Relaxed surfaces of AgGaSnS4 (I-4)

Miller indices refer to the conventional cell with roughly a = 5.6 Å, c = 10.3 Å. A slab's termination, or an adsorbate's site, needn't be the most stable one. Unless it was free, the lattice is the bulk crystal's, which may come from another functional.

A (100) slab (4 Ag, 4 Ga, 16 S and 4 Sn atoms), relaxed in r2SCAN+rVV10:
28
Lattice="5.6291 0 0 0 10.3129 0 0 0 26.0021" pbc="T T F"
S 4.357 6.24 7.036
S 1.359 9.133 7.467
Sn 5.462 7.584 8.536
Ag 2.959 5.59 8.912
Ga 2.43 9.881 9.214
S 1.506 1.461 9.958
S 4.347 3.822 10.215
S 4.145 8.938 10.183
S 1.239 6.586 10.312
Ga 5.624 5.158 11.547
Ag 0.08 0.069 11.557
Sn 2.849 2.604 11.643
S 4.252 6.472 12.838
S 1.225 3.83 12.95
S 1.59 8.986 13.053
S 4.192 1.316 13.164
Ag 2.734 5.226 14.446
Sn 5.595 7.761 14.359
Ga 2.82 0.002 14.455
S 1.576 1.43 15.69
S 4.299 3.781 15.82
S 4.097 8.979 15.787
S 1.309 6.618 16.044
Ga 0.384 4.725 16.788
Ag 5.485 0.434 17.09
Sn 2.981 2.427 17.466
S 1.456 3.977 18.535
S 4.087 1.083 18.966

A (103) slab (4 Ag, 4 Ga, 16 S and 4 Sn atoms), relaxed in r2SCAN+rVV10 with the first 10 atoms held:
28
Lattice="5.6291 0 0 -2.8146 9.8937 0 0 0 25.9123" pbc="T T F"
Ag 2.815 0.285 10.867
S 4.27 2.338 11.199
S -1.579 5.912 11.888
Ga 2.815 7.777 12.334
S -1.456 9.536 12.845
Sn 0 1.629 13.068
S 1.579 3.428 13.405
Ag 0 5.375 13.801
S 1.456 7.428 14.132
S 4.05 1.108 14.822
S 4.206 2.859 7.669
Sn 3.409 0.456 7.881
S -1.157 7.044 8.058
Ag 3.134 5.021 8.427
S 1.143 0.709 8.992
Ga 0.068 2.666 9.335
S 1.333 4.417 10.019
Sn -0.064 6.415 9.993
S 1.539 8.203 10.523
Ga 2.815 2.948 15.271
S 4.14 4.757 15.896
Sn 2.809 6.759 15.982
S -1.46 8.782 16.084
Ag -0.036 0.926 16.786
S 1.984 2.245 17.409
Ga 0.266 8.772 17.41
S 1.416 6.984 17.979
S 3.395 0.95 18.274

A (100) slab (6 Ag, 6 Ga, 24 S and 6 Sn atoms), relaxed in r2SCAN+rVV10 with the first 18 atoms held:
42
Lattice="5.6291 0 0 0 10.3129 0 0 0 31.6312" pbc="T T F"
S 4.27 6.509 12.829
S 1.235 3.804 12.953
S 1.579 8.96 13.05
S 4.173 1.353 13.173
Ga 2.815 0 14.408
Ag 2.815 5.156 14.408
Sn 0 7.735 14.408
S 1.456 1.353 15.644
S 4.05 8.96 15.767
S 4.394 3.804 15.864
S 1.359 6.509 15.987
Ag 0 0 17.223
Sn 2.815 2.578 17.223
Ga 0 5.156 17.223
S 4.27 6.509 18.458
S 1.235 3.804 18.582
S 1.579 8.96 18.679
S 4.173 1.353 18.802
S 4.37 6.244 7.035
S 1.37 9.123 7.459
Sn 5.48 7.576 8.542
Ag 2.974 5.601 8.911
Ga 2.444 9.873 9.203
S 1.498 1.443 9.951
S 4.368 3.828 10.218
S 4.158 8.946 10.179
S 1.254 6.576 10.315
Ag 0.069 0.08 11.582
Sn 2.843 2.613 11.611
Ga 0.007 5.163 11.574
Ag 2.745 5.236 20.049
Sn 5.6 7.769 20.02
Ga 2.808 0.007 20.057
S 1.56 1.42 21.316
S 4.075 8.985 21.413
S 4.285 3.79 21.452
S 1.316 6.599 21.68
Ga 0.371 4.716 22.428
Ag 5.47 0.444 22.72
Sn 2.963 2.42 23.089
S 1.444 3.966 24.172
S 4.074 1.087 24.596
